Relaxed surfaces of PdRuSi2Te2 (P21/c)

Miller indices refer to the conventional cell with roughly a = 12.8 Å, b = 6.3 Å, c = 6.4 Å, beta = 115.0°. A slab's termination, or an adsorbate's site, needn't be the most stable one. Unless it was free, the lattice is the bulk crystal's, which may come from another functional.

A (100) slab with CO added as an adsorbate (1 C, 1 O, 4 Pd, 4 Ru, 8 Si and 8 Te atoms), relaxed in r2SCAN+rVV10 with the first 12 atoms held:
26
Lattice="6.305 0 0 0 6.3819 0 0 0 24.2276" pbc="T T F"
Te 3.613 1.721 5.753
Te 5.844 4.912 5.753
Pd 0.103 0.91 6.811
Pd 3.05 4.101 6.811
Si 2.317 0.105 7.24
Si 0.836 3.296 7.24
Si 5.302 0.3 8.911
Si 4.155 3.491 8.911
Ru 6.24 2.463 9.183
Ru 3.217 5.654 9.183
Te 2.394 1.73 9.931
Te 0.759 4.921 9.931
Te 5.55 2.378 11.795
Te 3.908 5.559 11.792
Ru 3.098 1.651 12.538
Ru 0.07 4.832 12.538
Si 1.018 0.619 12.791
Si 2.172 3.808 12.863
Si 4.008 0.751 14.451
Si 5.518 3.986 14.489
Pd 6.244 6.363 14.914
Pd 3.258 3.086 15.04
Te 0.605 2.366 15.888
Te 2.552 5.582 15.881
C 3.733 2.6 16.937
O 3.812 2.479 18.063

A (100) slab (4 Pd, 4 Ru, 8 Si and 8 Te atoms), relaxed in r2SCAN+rVV10 with the first 12 atoms held:
24
Lattice="6.305 0 0 0 6.3819 0 0 0 24.2276" pbc="T T F"
Te 3.613 1.721 5.753
Te 5.844 4.912 5.753
Pd 0.103 0.91 6.811
Pd 3.05 4.101 6.811
Si 2.317 0.105 7.24
Si 0.836 3.296 7.24
Si 5.302 0.3 8.911
Si 4.155 3.491 8.911
Ru 6.24 2.463 9.183
Ru 3.217 5.654 9.183
Te 2.394 1.73 9.931
Te 0.759 4.921 9.931
Te 5.549 2.394 11.795
Te 3.91 5.584 11.794
Ru 3.09 1.663 12.54
Ru 0.065 4.853 12.541
Si 1 0.638 12.816
Si 2.154 3.827 12.814
Si 3.986 0.84 14.493
Si 5.474 4.03 14.494
Pd 6.203 0.03 14.915
Pd 3.252 3.22 14.915
Te 0.486 2.412 15.958
Te 2.674 5.604 15.96

A (100) slab (4 Pd, 4 Ru, 8 Si and 8 Te atoms), relaxed in HSE06+D4 with the first 12 atoms held:
24
Lattice="6.305 0 0 0 6.3819 0 0 0 24.2276" pbc="T T F"
Te 3.613 1.721 5.753
Te 5.844 4.912 5.753
Pd 0.103 0.91 6.811
Pd 3.05 4.101 6.811
Si 2.317 0.105 7.24
Si 0.836 3.296 7.24
Si 5.302 0.3 8.911
Si 4.155 3.491 8.911
Ru 6.24 2.463 9.183
Ru 3.217 5.654 9.183
Te 2.394 1.73 9.931
Te 0.759 4.921 9.931
Te 5.548 2.408 11.761
Te 3.909 5.599 11.761
Ru 3.095 1.675 12.478
Ru 0.057 4.866 12.478
Si 1.002 0.648 12.737
Si 2.151 3.839 12.737
Si 4.014 0.803 14.375
Si 5.444 3.994 14.375
Pd 3.247 3.189 14.839
Pd 6.211 6.38 14.839
Te 0.489 2.392 15.793
Te 2.664 5.583 15.793

A (100) slab with CO added as an adsorbate (1 C, 1 O, 4 Pd, 4 Ru, 8 Si and 8 Te atoms), relaxed in HSE06+D4 with the first 12 atoms held:
26
Lattice="6.305 0 0 0 6.3819 0 0 0 24.2276" pbc="T T F"
Te 3.613 1.721 5.753
Te 5.844 4.912 5.753
Pd 0.103 0.91 6.811
Pd 3.05 4.101 6.811
Si 2.317 0.105 7.24
Si 0.836 3.296 7.24
Si 5.302 0.3 8.911
Si 4.155 3.491 8.911
Ru 6.24 2.463 9.183
Ru 3.217 5.654 9.183
Te 2.394 1.73 9.931
Te 0.759 4.921 9.931
Te 5.547 2.385 11.759
Te 3.904 5.587 11.761
Ru 3.087 1.659 12.476
Ru 0.044 4.855 12.472
Si 2.131 3.827 12.715
Si 0.979 0.63 12.789
Si 5.415 3.916 14.335
Si 3.974 0.742 14.362
Pd 3.204 3.137 14.842
Pd 6.207 6.251 14.953
Te 0.603 2.365 15.703
Te 2.531 5.532 15.712
C 5.695 5.758 16.838
O 5.578 5.631 17.952
